Relaxed surfaces of Zn2SnGeP4 (I-4)

Miller indices refer to the conventional cell with roughly a = 5.6 Å, c = 11.2 Å. A slab's termination, or an adsorbate's site, needn't be the most stable one. Unless it was free, the lattice is the bulk crystal's, which may come from another functional.

A (110) slab (3 Ge, 12 P, 3 Sn and 6 Zn atoms), relaxed in r2SCAN+rVV10 with the first 8 atoms held:
24
Lattice="6.748 0 0 -2.2171 6.3734 0 0 0 24.1733" pbc="T T F"
P 1.081 3.999 11.05
Zn 3.374 0 11.144
Ge -1.109 3.187 11.144
P 5.591 0.852 11.238
Zn 0 0 13.099
P 2.249 0.684 13.123
Sn 2.265 3.187 13.099
P 4.623 4.025 13.075
P 5.636 0.718 7.043
P 1.243 3.974 6.988
Zn -0.778 3.01 7.653
Ge 1.434 6.087 7.668
Zn 2.215 3.26 9.077
Sn 0.024 -0.001 9.167
P 2.361 0.891 9.158
P 4.493 3.875 9.236
P 5.554 0.868 14.982
Ge 3.382 0.003 15.068
Zn 5.591 3.255 15.146
P 1.098 4.039 15.154
Zn 2.613 3.042 16.592
Sn -1.979 6.058 16.626
P 2.452 0.742 17.06
P 4.661 3.764 17.325

A (100) slab (4 Ge, 16 P, 4 Sn and 8 Zn atoms), relaxed in r2SCAN+rVV10:
32
Lattice="5.5295 0 0 0 10.9997 0 0 0 25.5066" pbc="T T F"
P 4.989 1.093 7.239
P 0.883 10.368 7.178
Sn 2.878 0.19 8.585
Ge 0.424 2.837 8.709
Zn 0.334 8.777 8.812
Zn 2.164 4.72 8.936
P 1.425 6.878 9.776
P 4.149 3.902 9.855
P 4.092 9.545 10.073
P 1.453 1.434 10.238
Sn 5.438 5.481 11.315
Ge 2.707 8.174 11.326
Zn 0.031 10.946 11.337
Zn 2.879 2.742 11.498
P 4.316 1.383 12.746
P 1.343 9.548 12.681
P 1.422 4.048 12.826
P 3.978 6.883 12.761
Zn 5.416 8.242 14.009
Ge 0.057 2.675 14.18
Zn 2.734 5.446 14.17
Sn 2.856 10.981 14.191
P 1.312 6.933 15.268
P 4.202 4.045 15.434
P 1.34 1.378 15.73
P 4.145 9.402 15.651
Zn 0.6 10.22 16.57
Zn 2.431 3.277 16.694
Ge 2.341 8.337 16.797
Sn 5.416 5.69 16.922
P 1.882 4.868 18.329
P 3.305 6.593 18.268

A (211) slab (5 Ge, 20 P, 5 Sn and 10 Zn atoms), relaxed in r2SCAN+rVV10 with the first 16 atoms held:
40
Lattice="6.748 0 0 -0.0484 10.3288 0 0 0 26.0347" pbc="T T F"
P 2.2 9.705 10.772
Zn 0 0 11.054
P 1.032 5.852 11.436
Ge 5.591 6.639 11.657
P 0.092 2.165 11.965
Sn 4.483 2.95 12.26
P 5.543 8.836 12.453
Zn 3.326 9.589 12.863
P 4.466 5.275 13.185
Zn 2.217 5.899 13.466
P 3.298 1.422 13.849
Ge 1.109 2.21 14.069
P 2.31 8.064 14.378
Sn 6.7 8.849 14.673
P 1.061 4.406 14.866
Zn 5.591 5.159 15.276
P 2.03 10.322 7.224
P 1.351 8.2 7.448
Sn 0.191 1.538 7.916
P 0.227 3.938 8.074
Zn 5.987 8.152 8.437
Zn 4.896 4.255 8.965
P 5.37 10.299 9.018
Ge 3.248 0.704 9.232
P 4.627 6.559 9.494
Sn 2.212 7.438 9.756
P 3.275 2.943 9.969
Zn 1.036 3.705 10.388
P 6.7 0.85 15.588
Zn 4.39 1.419 15.987
P 5.381 7.336 16.179
Ge 3.219 8.248 16.571
P 4.588 3.685 16.777
Sn 2.192 4.359 17.158
Zn 1.481 0.999 17.413
Zn 0.3 7.188 17.648
P 3.46 10.268 17.616
P 2.394 6.718 18.191
Ge 5.424 2.794 18.782
P 1.01 2.857 18.79

A (102) slab (6 Ge, 24 P, 6 Sn and 12 Zn atoms), relaxed in r2SCAN+rVV10 with the first 16 atoms held:
48
Lattice="5.5295 0 0 0 15.5979 0 0 0 24.2095" pbc="T T F"
P 1.333 5.823 11.039
Zn 0 3.858 11.142
Zn 0 7.757 11.142
Ge 0 11.657 11.142
Sn 0 15.556 11.142
P 1.466 1.986 11.151
P 1.299 9.715 11.22
P 1.432 13.504 11.158
P 4.098 11.662 12.989
Ge 2.765 1.897 13.092
P 4.196 3.744 13.107
Sn 2.765 5.797 13.092
P 4.231 7.825 13.1
Zn 2.765 9.696 13.092
Zn 2.765 13.596 13.092
P 4.063 15.554 13.17
P 1.472 9.747 6.931
P 1.524 13.675 7.041
P 1.481 1.759 7.053
P 1.644 5.872 7.137
Zn 0.369 7.837 7.627
Zn 0.412 11.69 7.611
Sn 0.33 3.85 7.687
Ge 0.383 15.444 7.692
Zn 2.747 1.902 9.137
Sn 2.688 9.736 9.08
Zn 2.733 13.586 9.142
P 4.082 15.564 9.085
Ge 2.771 5.863 9.184
P 4.18 7.695 9.202
P 4.219 11.75 9.195
P 4.01 3.868 9.302
P 1.321 1.939 14.947
P 1.431 9.548 15.046
P 1.385 13.678 15.017
Zn 5.445 3.874 15.147
Ge 5.482 7.722 15.126
Sn 5.526 11.571 15.068
Zn 5.528 15.586 15.056
P 1.298 5.791 15.151
Ge 3.097 13.589 16.491
Sn 3.168 1.964 16.625
Zn 3.163 5.834 16.606
Zn 3.128 9.597 16.603
P 4.391 7.744 17.127
P 4.122 11.683 17.174
P 4.298 15.391 17.172
P 4.361 3.928 17.303

A (101) slab (6 Ge, 24 P, 6 Sn and 12 Zn atoms), relaxed in r2SCAN+rVV10 with the first 22 atoms held:
48
Lattice="6.748 0 0 -2.2171 10.0882 0 0 0 29.1012" pbc="T T F"
Zn 4.483 1.018 11.565
Zn 0 6.062 11.565
P 2.234 0.566 12.08
P 4.499 5.61 12.08
Zn 1.109 2.533 12.8
Zn 3.374 7.577 12.8
P 5.639 1.922 13.401
P 1.157 6.966 13.401
Sn 4.483 4.048 14.035
Sn 0 9.092 14.035
P 2.125 3.538 14.7
P 4.39 8.582 14.7
Ge 5.591 0.52 15.271
Ge 1.109 5.564 15.271
P 3.402 0.079 15.96
P -1.081 5.123 15.96
Zn 2.217 2.035 16.506
Zn 4.483 7.079 16.506
P -0.032 1.584 17.021
P 2.234 6.628 17.021
Zn 5.591 3.55 17.741
Zn 1.109 8.595 17.741
P 3.478 9.911 7.321
Zn 4.025 1.161 8.21
P 0.703 0.851 8.323
P 3.314 5.783 8.34
Zn -1.17 6.124 8.58
Sn -0.088 3.43 8.821
Sn 2.565 8.114 9.017
P 0.086 7.699 9.704
P 4.431 2.655 9.878
Ge -1.16 9.65 10.32
Ge 3.239 4.594 10.36
P 1.093 4.048 11.007
P 3.474 9.126 11.093
P -1.092 8.031 18.2
P 3.325 2.838 18.368
Sn 0.163 0.057 19.021
Sn 2.178 4.993 18.983
P 2.337 9.621 19.58
P -0.257 4.666 19.771
Ge -1.168 6.816 20.13
Ge 3.51 1.483 20.358
P 3.487 6.004 20.943
Zn 4.628 3.643 20.964
Zn 1.947 7.861 21.047
P 1.491 0.352 21.208
P -0.251 8.304 21.771

A (001) slab (6 Ge, 24 P, 6 Sn and 12 Zn atoms), relaxed in r2SCAN+rVV10 with the first 20 atoms held:
48
Lattice="5.5295 0 0 0 11.059 0 0 0 30.7796" pbc="T T F"
P 1.466 1.432 12.64
P 4.063 4.098 12.64
P 1.466 6.961 12.64
P 4.063 9.627 12.64
Ge 2.765 0 13.953
Zn 0 2.765 13.953
Ge 2.765 5.529 13.953
Zn 0 8.294 13.953
P 4.196 1.299 15.267
P 1.333 4.231 15.267
P 4.196 6.828 15.267
P 1.333 9.76 15.267
Zn 0 0 16.703
Sn 2.765 2.765 16.703
Zn 0 5.529 16.703
Sn 2.765 8.294 16.703
P 1.299 1.333 18.14
P 4.231 4.196 18.14
P 1.299 6.863 18.14
P 4.231 9.726 18.14
P 3.576 3.493 7.042
P 1.896 1.991 7.058
Ge 5.497 2.747 8.367
Ge 4.89 8.897 8.541
Zn 2.429 0.379 8.648
Zn 3.009 5.085 8.639
P 4.1 6.959 9.627
P 1.367 9.571 9.668
P 4.183 1.411 9.805
P 1.275 4.078 9.815
Zn 2.742 8.288 11.146
Zn 2.755 2.768 11.168
Sn 5.482 5.589 11.225
Sn 0.034 11.033 11.241
Ge 0.023 2.802 19.449
Ge 5.492 8.27 19.417
Zn 2.777 5.497 19.512
Zn 2.769 11.053 19.466
P 4.226 1.433 20.729
P 1.343 9.56 20.73
P 4.179 6.945 20.841
P 1.388 4.055 20.898
Zn 2.494 2.291 21.965
Zn 3.085 8.679 21.973
Sn 0.732 6.172 22.172
Sn 0.019 11.031 22.314
P 2.029 0.796 23.668
P 3.527 10.199 23.66

A (103) slab (8 Ge, 32 P, 8 Sn and 16 Zn atoms), relaxed in r2SCAN+rVV10 with the first 22 atoms held:
64
Lattice="5.5295 0 0 0 19.904 0 0 0 26.5032" pbc="T T F"
Zn 2.765 7.599 11.347
Zn 0 17.551 11.347
P 4.098 9.546 11.631
P 1.333 19.498 11.631
Zn 0 1.47 12.111
Zn 2.765 11.422 12.111
P 1.299 3.375 12.571
P 4.063 13.327 12.571
Ge 0 5.294 12.874
Ge 2.765 15.246 12.874
P 1.432 7.103 13.252
P 4.196 17.055 13.252
Sn 0 9.118 13.638
Sn 2.765 19.07 13.638
P 4.231 1.153 14.044
P 1.466 11.105 14.044
Zn 2.765 2.99 14.402
Zn 0 12.942 14.402
P 4.098 4.938 14.687
P 1.333 14.89 14.687
Zn 2.765 6.814 15.166
Zn 0 16.766 15.166
P 3.516 5.784 7.431
P 1.724 0.248 7.779
P 4.35 10.264 7.805
Sn 3.06 8.135 8.059
Sn 0.733 17.754 8.055
P 1.808 4.607 8.234
P 4.235 14.124 8.331
Zn 0.109 1.475 8.694
Zn 3.109 12.105 8.656
Zn 5.491 5.956 8.96
Zn 3.038 15.812 9.311
P 4.121 17.926 9.422
P 1.141 7.939 9.586
Ge 5.519 9.932 9.803
Ge 2.801 19.83 9.822
P 1.397 11.735 10.196
P 4.088 1.825 10.28
Sn 2.663 3.951 10.511
Sn 5.431 13.744 10.474
P 4.289 5.773 10.992
P 1.431 15.701 10.995
P 1.291 18.672 15.543
P 4.058 8.754 15.658
Ge 0.005 0.622 15.902
Ge 2.708 10.663 16.023
P 1.505 2.384 16.345
P 4.17 12.481 16.309
Sn 0.062 4.458 16.732
Sn 2.688 14.43 16.747
P 3.898 16.58 16.942
P 1.417 6.529 17.158
Zn 0.32 8.669 17.188
Zn 2.585 18.506 17.464
Zn 0.334 12.36 17.882
P 4.47 19.89 17.918
Zn 3.229 2.19 17.971
P 1.613 10.404 18.029
Ge 3.412 6.353 18.332
Ge 0.104 16.465 18.353
P 4.15 4.147 18.755
P 1.197 14.444 18.799
P 0.568 18.656 18.982

A (100) slab (4 Ge, 16 P, 4 Sn and 8 Zn atoms), relaxed in r2SCAN+rVV10:
32
Lattice="5.5295 0 0 0 10.9997 0 0 0 25.4377" pbc="T T F"
P 3.433 1.889 7.186
P 1.766 3.39 7.213
Sn 2.277 10.864 8.459
Ge 5.434 2.618 8.612
Zn 2.472 5.017 8.722
Zn 0.462 8.868 8.997
P 1.563 6.94 9.784
P 4.203 4.111 9.917
P 4.079 9.746 9.954
P 1.194 1.398 10.129
Zn 2.73 2.768 11.281
Sn 0.076 5.569 11.342
Ge 2.858 8.272 11.288
Zn 5.438 10.998 11.419
P 1.325 9.544 12.612
P 4.159 1.49 12.693
P 4.135 6.989 12.744
P 1.44 4.044 12.826
Zn 2.856 5.498 14.019
Sn 2.689 0.069 14.095
Ge 5.436 2.772 14.149
Zn 0.035 8.267 14.156
P 1.57 6.898 15.309
P 4.216 4.246 15.483
P 4.091 9.611 15.52
P 1.202 1.44 15.653
Zn 2.303 3.368 16.441
Zn 0.293 10.517 16.716
Ge 2.86 8.118 16.826
Sn 0.487 5.364 16.978
P 0.999 8.889 18.224
P 4.862 7.389 18.251

A (102) slab (12 Ge, 48 P, 12 Sn and 24 Zn atoms), relaxed in r2SCAN+rVV10 with the first 48 atoms held:
96
Lattice="5.5295 0 0 0 31.1958 0 0 0 25.9783" pbc="T T F"
P 1.333 5.823 11.039
P 1.333 21.421 11.039
Zn 0 3.858 11.142
Zn 0 7.757 11.142
Ge 0 11.657 11.142
Sn 0 15.556 11.142
Zn 0 19.455 11.142
Zn 0 23.355 11.142
Ge 0 27.254 11.142
Sn 0 31.154 11.142
P 1.466 1.986 11.151
P 1.299 9.715 11.22
P 1.432 13.504 11.158
P 1.466 17.584 11.151
P 1.299 25.313 11.22
P 1.432 29.101 11.158
P 4.098 11.662 12.989
P 4.098 27.26 12.989
Ge 2.765 1.897 13.092
P 4.196 3.744 13.107
Sn 2.765 5.797 13.092
P 4.231 7.825 13.1
Zn 2.765 9.696 13.092
Zn 2.765 13.596 13.092
Ge 2.765 17.495 13.092
P 4.196 19.342 13.107
Sn 2.765 21.395 13.092
P 4.231 23.423 13.1
Zn 2.765 25.294 13.092
Zn 2.765 29.194 13.092
P 4.063 15.554 13.17
P 4.063 31.152 13.17
P 1.333 1.903 14.939
P 1.333 17.501 14.939
Zn 0 3.837 15.041
Ge 0 7.736 15.041
Sn 0 11.636 15.041
Zn 0 15.535 15.041
Zn 0 19.435 15.041
Ge 0 23.334 15.041
Sn 0 27.233 15.041
Zn 0 31.133 15.041
P 1.299 5.795 15.12
P 1.432 9.583 15.057
P 1.466 13.664 15.05
P 1.299 21.393 15.12
P 1.432 25.181 15.057
P 1.466 29.261 15.05
P 1.469 9.768 6.937
P 1.509 1.837 7.036
P 1.614 29.369 6.997
P 1.656 5.91 7.127
P 1.536 13.68 7.053
P 1.524 17.391 7.1
Sn 5.499 19.413 7.087
P 1.687 21.398 7.112
Zn 0.367 7.87 7.629
Zn 0.421 11.725 7.625
Sn 0.315 3.918 7.672
Ge 0.438 15.497 7.692
Ge 0.418 31.145 7.669
Zn 0.065 22.709 7.899
Zn 0.255 27.836 7.892
Sn 2.337 25.346 8.83
Zn 2.752 1.915 9.145
Sn 2.692 9.759 9.08
Zn 2.752 13.622 9.127
P 4.103 15.595 9.081
Zn 2.762 17.57 9.144
P 4.114 31.176 9.062
Ge 2.769 5.882 9.186
P 4.181 7.707 9.201
P 4.222 11.765 9.204
Ge 2.763 21.349 9.186
Zn 2.787 29.189 9.171
P 4.013 3.881 9.298
P 4.124 19.474 9.256
P 3.985 23.36 9.308
P 4.122 27.225 9.259
Zn 3.193 5.857 16.55
Zn 3.162 9.595 16.576
Ge 3.141 13.565 16.56
Sn 3.184 17.523 16.609
Zn 3.199 21.352 16.556
Zn 2.981 24.667 16.609
Sn 3.088 2.027 16.856
P 4.144 30.808 17.008
P 4.439 7.746 17.059
Ge 2.418 29.173 17.122
P 4.446 3.977 17.213
P 4.178 11.66 17.19
P 4.337 15.382 17.196
P 4.416 19.482 17.231
P 4.553 23.214 17.15
P 4.294 27.609 17.377
P 5.329 29.351 18.284

A (103) slab (4 Ge, 16 P, 4 Sn and 8 Zn atoms), relaxed in r2SCAN+rVV10 with the first 12 atoms held:
32
Lattice="5.5295 0 0 -2.7647 9.952 0 0 0 26.1164" pbc="T T F"
Zn 0 2.255 10.96
P 1.333 4.203 11.244
Zn 0 6.079 11.724
P 1.299 7.984 12.184
Ge 0 9.903 12.488
P 4.196 1.759 12.865
Sn 2.765 3.775 13.252
P -1.299 5.762 13.657
Zn 2.765 7.599 14.016
P -1.432 9.546 14.3
Zn 0 1.47 14.779
P 1.299 3.375 15.24
Sn -0.454 3.657 6.829
P 1.672 4.935 7.418
P 1.489 8.803 7.993
Zn 0.404 6.763 8.288
Zn 3.139 0.572 9.009
P 4.168 2.667 9.07
Ge 2.745 4.485 9.412
P -1.356 6.321 9.82
Sn 2.727 8.368 10.086
P 1.444 0.41 10.621
Ge -0.078 5.175 15.598
P 1.393 7.043 15.955
Sn -0.062 9.091 16.34
P 3.935 1.273 16.591
Zn 2.658 3.252 17.134
P -1.005 4.626 17.711
Zn 2.831 7.477 17.656
Ge 0.112 1.194 18.04
P -1.445 9.184 18.526
P 0.613 3.338 18.646

A (110) slab (5 Ge, 20 P, 5 Sn and 10 Zn atoms), relaxed in r2SCAN+rVV10 with the first 16 atoms held:
40
Lattice="6.748 0 0 -2.2171 6.3734 0 0 0 31.9932" pbc="T T F"
Zn 0 0 13.099
P 2.249 0.684 13.123
Sn 2.265 3.187 13.099
P 4.623 4.025 13.075
P 5.563 0.812 14.96
Ge 3.374 0 15.054
Zn -1.109 3.187 15.054
P 1.109 4.039 15.148
Sn 0 0 17.009
P 2.358 0.838 16.985
Zn 2.265 3.187 17.009
P 4.514 3.871 17.033
P 1.081 3.999 18.87
Zn 3.374 0 18.964
Ge -1.109 3.187 18.964
P 5.591 0.852 19.058
P 5.647 0.71 7.028
P 1.245 3.968 6.976
Zn -0.772 2.999 7.657
Ge 1.448 6.077 7.664
Zn 2.227 3.244 9.056
Sn -2.177 6.358 9.148
P 2.379 0.876 9.166
P 4.5 3.861 9.246
P 1.086 3.986 11.022
P 5.617 0.837 11.22
Ge 5.64 3.174 11.165
Zn 1.179 6.368 11.168
Zn 0.012 0.005 20.913
P 2.268 0.666 20.934
Sn 2.26 3.167 20.909
P 4.622 4.014 20.912
P 5.564 0.857 22.8
Ge 1.175 6.363 22.885
Zn 5.6 3.24 22.977
P 1.106 4.023 22.97
Zn 2.621 3.031 24.409
Sn -1.968 6.046 24.447
P 2.465 0.73 24.878
P 4.666 3.754 25.15

A (121) slab (5 Ge, 20 P, 5 Sn and 10 Zn atoms), relaxed in r2SCAN+rVV10 with the first 15 atoms held:
40
Lattice="6.748 0 0 0.0484 10.3288 0 0 0 26.1347" pbc="T T F"
P 2.282 8.217 10.995
Ge 3.374 2.22 11.362
P 1.185 1.504 11.757
Sn 2.265 5.91 11.965
P 6.656 5.143 12.305
Zn 1.157 9.599 12.568
P 5.688 8.775 12.804
Zn 6.748 2.96 13.172
P 4.499 2.318 13.408
Ge 5.64 6.65 13.775
P 3.45 5.934 14.169
Sn 4.483 0.011 14.378
P 2.173 9.573 14.718
Zn 3.374 3.7 14.981
P 1.157 2.876 15.217
Sn 4.763 6.499 7.073
P 2.215 6.672 7.374
P 1.005 10.13 7.79
P 6.565 3.78 8.327
Zn 2.983 0.358 8.492
Zn 1.872 4.717 8.608
Ge 1.168 8.041 8.918
P 5.703 7.39 9.284
Sn 0.104 1.599 9.427
P 4.55 0.703 10.042
Zn 5.714 5.12 10.087
P 3.437 4.334 10.36
Zn 4.539 8.759 10.741
Zn 2.35 7.418 15.679
P 0.064 6.761 15.856
Ge 1.111 0.825 16.279
P 5.661 10.273 16.678
Sn 0.142 4.442 16.793
P 4.594 3.606 17.06
Zn 5.208 7.934 17.064
Zn 4.119 1.435 17.638
Ge 3.2 5.07 18.014
P 3.174 7.306 17.993
P 1.953 1.478 18.46
P 1.507 3.655 18.835

A (116) slab (7 Ge, 28 P, 7 Sn and 14 Zn atoms), relaxed in r2SCAN+rVV10 with the first 24 atoms held:
56
Lattice="7.8199 0 0 0 12.9552 0 0 0 24.7498" pbc="T T F"
P 3.886 2.205 10.54
P 0.024 2.375 10.46
P 2.049 8.798 10.621
P 5.771 8.842 10.601
Zn 0 4.67 10.97
Sn 3.91 4.67 10.97
Zn 1.955 11.147 10.97
Ge 5.865 11.147 10.97
P 3.934 11.79 12.12
P 7.796 11.62 12.2
P 1.861 5.302 12.26
P 5.959 5.257 12.281
Sn 0 1.13 12.63
Zn 3.91 1.13 12.63
Ge 1.955 7.607 12.63
Zn 5.865 7.607 12.63
P 0.024 8.25 13.78
P 2.049 1.717 13.941
P 5.771 1.761 13.92
P 3.886 8.08 13.859
Zn 1.955 4.067 14.29
Ge 5.865 4.067 14.29
Zn 0 10.545 14.29
Sn 3.91 10.545 14.29
P 3.001 9.239 7.098
P 0.783 9.382 7.051
P 2.739 2.863 7.175
P 4.974 2.877 7.236
Zn 1.993 4.899 8.004
Zn 0.077 11.349 8.026
Sn 3.762 11.391 7.997
Ge 5.63 4.893 8.05
P 7.713 5.682 8.747
P 3.85 6.092 8.819
P 5.942 12.286 8.867
P 1.819 12.522 8.967
Sn 0.035 8.251 9.233
Zn 5.828 1.745 9.283
Ge 2.031 1.878 9.251
Zn 3.885 8.413 9.267
P 3.932 4.641 15.479
P 7.808 4.649 15.469
P 1.853 11.227 15.549
P 5.966 11.116 15.606
Ge 1.921 0.596 16.04
Zn 3.82 6.96 16.048
Zn 5.922 0.522 16.08
Sn 0.064 7.15 16.079
Zn 7.529 2.995 17.024
Zn 2.437 9.57 17.09
Ge 5.002 9.65 17.186
P 3.83 0.847 17.33
P 0.083 0.835 17.416
Sn 4.751 3.124 17.415
P 5.782 7.569 17.353
P 2.029 7.391 17.536

A (114) slab (5 Ge, 20 P, 5 Sn and 10 Zn atoms), relaxed in r2SCAN+rVV10 with the first 12 atoms held:
40
Lattice="7.8199 0 0 3.9099 9.5603 0 0 0 25.5305" pbc="T T F"
P 3.934 0.816 11.534
P 7.796 0.662 11.643
Zn 3.91 3.164 11.639
Sn 7.82 3.164 11.639
P 2.049 3.97 12.828
P 5.771 4.01 12.799
Ge 5.865 6.345 12.763
Zn 9.775 6.345 12.763
P 3.934 7.178 13.784
P 7.796 7.024 13.892
Zn 3.91 9.526 13.888
Sn 7.82 9.526 13.888
Zn 7.861 0.475 8.119
P 2.247 0.754 8.175
P 5.654 0.517 8.254
Zn 5.813 2.763 8.756
Ge 2.06 2.877 8.776
Sn 3.954 6.625 8.874
P 7.853 3.991 9.204
P 3.923 4.025 9.37
Zn 7.914 6.267 9.864
P 5.891 7.119 10.538
Zn 5.901 9.494 10.526
Ge 9.75 9.496 10.495
P 9.877 7.17 10.552
P 5.953 0.857 15.047
Ge 1.908 3.164 14.954
P 1.863 0.819 15.056
Zn 5.878 3.206 15.091
P 7.88 4.04 16.073
P 3.792 3.83 16.216
Zn 7.801 6.507 16.2
Sn 4.014 6.445 16.255
Zn 5.56 9.222 17.103
Ge 10.166 9.394 17.065
P 9.707 7.231 17.428
P 6.005 7.032 17.599
Sn 8.793 2.68 17.969
P 3.441 2.82 18.099
P 7.756 0.51 18.645

A (213) slab (10 Ge, 40 P, 10 Sn and 20 Zn atoms), relaxed in r2SCAN+rVV10 with the first 30 atoms held:
80
Lattice="12.3643 0 0 -2.4729 13.2676 0 0 0 24.5308" pbc="T T F"
P 8.134 2.615 10.511
P 6.897 9.249 10.511
Zn 0 1.177 10.728
Zn -1.236 7.811 10.728
P 9.28 6.322 10.869
P 8.043 12.955 10.869
Sn 1.236 4.839 11.24
Sn 0 11.473 11.24
P 11.649 3.299 11.525
P 10.413 9.933 11.525
Ge 3.709 1.868 11.753
Ge 2.473 8.502 11.753
P 1.848 0.488 12.055
P 0.612 7.122 12.055
Zn 4.946 5.531 12.265
Zn 3.709 12.165 12.265
P 3.188 3.998 12.562
P 1.952 10.632 12.562
Zn 7.419 2.56 12.778
Zn 6.182 9.193 12.778
P 5.571 1.071 12.919
P 4.334 7.704 12.919
Sn 8.655 6.222 13.29
Sn 7.419 12.856 13.29
P 6.703 4.682 13.576
P 5.467 11.316 13.576
Ge 11.128 3.251 13.803
Ge 9.891 9.885 13.803
P 9.267 1.87 14.105
P 8.03 8.504 14.105
Sn 9.615 8.828 6.822
Ge -1.138 12.362 7.426
P 10.742 0.155 7.572
P 8.42 6.56 7.552
P 9.926 4.95 7.836
P 9.128 11.404 8.033
Ge -0.486 6.002 8.248
P -0.704 8.241 8.346
P 0.32 1.002 8.374
Zn 1.923 2.717 8.556
P 1.636 5.052 8.692
Zn 1.199 9.451 8.653
Sn 5.183 10.083 8.73
Sn 6.323 3.409 8.756
P 0.675 11.672 8.821
Zn 3.595 6.407 9.156
Zn 2.434 13.183 9.175
P 4.087 2.089 9.43
P 3.135 8.638 9.503
Ge 8.781 0.531 9.658
Ge 7.435 7.097 9.72
P 4.474 12.337 9.89
P 5.618 5.604 9.955
Zn 9.863 4.16 10.208
Zn 8.626 10.778 10.297
Zn 0.168 7.035 14.239
Zn 1.168 0.579 14.412
P 10.664 5.431 14.567
P 9.436 12.049 14.586
Zn 2.276 3.945 14.877
Zn 1.256 10.565 14.863
P -0.631 9.119 15.055
P 0.395 2.576 15.236
P 0.547 12.749 15.198
Sn 4.926 1.057 15.411
Sn 3.646 7.696 15.415
P 1.687 6.161 15.789
Ge 6.067 4.655 15.879
Ge 4.844 11.293 15.878
Zn 8.138 1.889 16.161
P 4.182 3.327 16.164
Zn 6.881 8.537 16.163
Zn 9.315 4.744 16.257
P 2.995 9.942 16.29
Zn 8.074 11.393 16.251
P 6.795 0.113 16.794
P 5.548 6.749 16.764
Sn -0.509 7.164 16.899
P 7.671 3.831 17.386
P 6.446 10.476 17.394

A (233) slab (8 Ge, 32 P, 8 Sn and 16 Zn atoms), relaxed in r2SCAN+rVV10 with the first 24 atoms held:
64
Lattice="10.3289 0 0 4.377 11.507 0 0 0 25.4064" pbc="T T F"
P 12.399 7.73 10.599
Zn 11.746 9.976 10.839
P 8.788 6.529 11.12
Ge 8.061 8.749 11.192
P 5.154 5.148 11.384
Sn 4.377 7.521 11.546
P 11.856 4.08 11.666
Zn 11.021 6.294 11.9
P 7.99 2.821 12.014
Zn 7.337 5.067 12.253
P 4.379 1.62 12.535
Ge 3.653 3.84 12.607
P 0.746 0.239 12.799
Sn 10.297 2.612 12.961
P 11.825 10.678 13.081
Zn 6.613 1.385 13.314
P 7.959 9.419 13.429
Zn 2.929 0.158 13.668
P 4.348 8.218 13.949
Ge 13.95 10.438 14.022
P 11.043 6.837 14.214
Sn 10.266 9.21 14.376
P 7.416 5.769 14.495
Zn 6.581 7.983 14.729
P 3.934 8.314 7.138
P 7.147 6.067 7.198
P 11.001 6.801 7.345
Sn 14.372 10.853 7.509
Zn 5.955 7.743 8.165
Zn 5.949 4.439 8.267
Zn 10.293 8.663 8.399
P 9.761 3.307 8.473
P 6.293 2.139 8.558
Ge 2.72 6.915 8.563
Sn 9.089 5.701 8.69
P 2.188 0.936 9.005
P 3.934 4.865 9.369
Zn 1.461 3.018 9.597
Ge 8.268 2.109 9.768
P 13.295 11.366 9.767
Sn 4.469 1.081 9.962
P 9.557 10.098 10.001
P 5.987 8.938 10.208
Zn 5.245 11.215 10.498
P 3.626 4.599 14.857
Zn 2.876 6.825 15.207
P 10.296 3.319 15.434
Ge 9.477 5.554 15.491
P 6.522 1.854 15.653
Zn 2.282 2.917 15.699
Sn 5.945 4.273 15.826
P 3.02 0.757 15.984
Zn 8.755 1.702 16.047
P 13.935 11.068 16.262
P 10.331 9.797 16.836
P 6.601 8.896 16.98
Ge 5.118 0.582 17.078
Zn 12.66 9.292 17.086
Zn 8.741 8.201 17.405
P 3.019 7.132 17.609
Ge 5.262 7.214 17.569
Sn 5.755 11.222 17.692
P 8.809 5.908 17.776
P 6.646 5.369 18.044
